Relaxed structures: P-1 Mg2V2O7(001) on C2/m Zn2V2O7(110)

1 cell of Mg2V2O7(001) on 1 of Zn2V2O7(110), with [100] along [001]; the film is strained by +0.9% and −0.9% in the plane and +0.0% along its normal. The learned potential PET-MAD placed the film on the substrate, for up to three pairs of terminations. DFT then relaxed up to 6 Å on each side of the interface, with the rest of the substrate held and the rest of the film rigid, and the same atoms of each slab alone.

The interface (8 Mg, 56 O, 16 V and 8 Zn atoms), relaxed in r2SCAN+rVV10:
88
Lattice="4.9676 0 0 -0.7805 5.263 0 0 0 53.76" pbc="T T F"
O 4.571 2.389 7.158
O 2.703 0.078 7.29
Zn 0.999 3.667 7.799
V 3.469 1.421 8.013
O 2.31 2.457 8.766
O 4.417 0.749 9.329
O 0.381 3.949 9.652
V -0.548 5.051 10.538
Zn 1.823 2.77 10.795
O 1.154 0.965 11.341
O 3.063 4.314 11.372
O 0.576 3.763 12.199
O 3.314 1.865 12.338
Zn 2.626 0.043 12.745
V 4.232 3.072 13.105
O 3.314 4.16 14.034
O 0.142 2.174 14.321
O 1.938 0.188 14.607
V 1.02 1.276 15.536
Zn 2.626 4.305 15.896
O 1.938 2.483 16.303
O 4.662 0.594 16.459
O 2.151 0.036 17.213
O 4.094 3.41 17.369
Zn 3.407 1.587 17.777
V 0.045 4.617 18.137
O 4.875 0.442 19.066
O 0.923 3.719 19.352
O 2.719 1.733 19.638
V 1.8 2.821 20.567
Zn 4.187 0.587 20.927
O 2.73 4.018 21.337
O 0.464 2.143 21.46
O 2.928 1.56 22.257
O -0.074 4.957 22.437
Zn 4.19 3.126 22.774
V 1.622 0.889 23.209
O 0.679 2.003 24.071
O 2.492 0.03 24.451
O 3.465 3.272 24.633
V 2.617 4.349 25.62
Zn -0.093 2.182 25.909
O 4.411 0.297 26.287
O 1.247 3.657 26.488
O 3.645 3.134 27.251
O 1.636 1.222 27.649
Mg -0.048 4.685 27.779
V 2.283 2.609 28.271
O 1.127 3.611 29.057
O 3.705 5.181 29.241
O 3.042 2.173 29.829
V 4.034 0.828 30.52
Mg 1.517 3.256 31.076
O 0.446 1.487 31.287
O 2.296 5.097 31.518
O 0.04 4.061 32.311
O 2.705 2.382 32.552
Mg 1.617 0.628 32.767
V 4.064 3.075 33.325
O 0.156 1.787 34.026
O 3.566 3.979 34.6
O 1.941 0.186 34.775
V 0.855 1.253 35.581
Mg 2.355 4.457 36.083
O 1.649 2.575 36.255
O 4.381 0.819 36.512
O 1.787 0.177 37.344
O 3.739 3.685 37.601
Mg 3.033 1.802 37.773
V -0.434 5.007 38.275
O 4.228 0.81 39.081
O 1.823 2.281 39.255
O 0.264 4.473 39.83
V 1.324 3.184 40.531
Mg 4.552 0.368 41.089
O 2.687 3.888 41.301
O 0.398 2.195 41.554
O 3.125 1.161 42.377
O -0.004 4.74 42.533
Mg 3.878 3.005 42.825
V 2.171 0.093 43.308
O 2.369 4.006 43.965
O 1.709 0.922 44.631
O 4.332 2.781 45.05
V 3.059 3.774 45.631
Mg 0.56 1.583 46.008
O 3.647 5.189 46.322
O 1.966 2.943 46.587

The strained slab of P-1 Mg2V2O7(001) alone (8 Mg, 28 O and 8 V atoms), relaxed in r2SCAN+rVV10:
44
Lattice="4.9676 0 0 -0.7805 5.263 0 0 0 33.6" pbc="T T F"
O 3.429 3.311 7.138
O 1.739 1.074 7.408
Mg -0.135 4.674 7.716
V 2.332 2.487 8.1
O 1.064 3.488 8.686
O 4.458 0.066 9.092
O 3.022 2.24 9.76
V 4.003 0.893 10.422
Mg 1.514 3.251 10.908
O 0.433 1.512 11.19
O 2.268 5.092 11.355
O 0.031 4.061 12.17
O 2.709 2.372 12.424
Mg 1.62 0.624 12.637
V 4.067 3.071 13.195
O 0.16 1.782 13.896
O 3.569 3.974 14.471
O 1.944 0.182 14.645
V 0.858 1.248 15.451
Mg 2.358 4.453 15.953
O 1.652 2.57 16.125
O 4.384 0.815 16.382
O 1.79 0.173 17.214
O 3.742 3.68 17.471
Mg 3.036 1.798 17.643
V -0.431 5.002 18.145
O 4.231 0.806 18.951
O 1.826 2.276 19.126
O 0.267 4.468 19.701
V 1.327 3.18 20.401
Mg 4.555 0.364 20.959
O 2.69 3.884 21.171
O 0.401 2.191 21.424
O 3.128 1.157 22.248
O -0.001 4.736 22.404
Mg 3.881 3.001 22.695
V 2.174 0.088 23.178
O 2.372 4.001 23.836
O 1.712 0.917 24.501
O 4.335 2.777 24.92
V 3.062 3.77 25.501
Mg 0.564 1.578 25.878
O 3.65 5.185 26.192
O 1.969 2.938 26.457
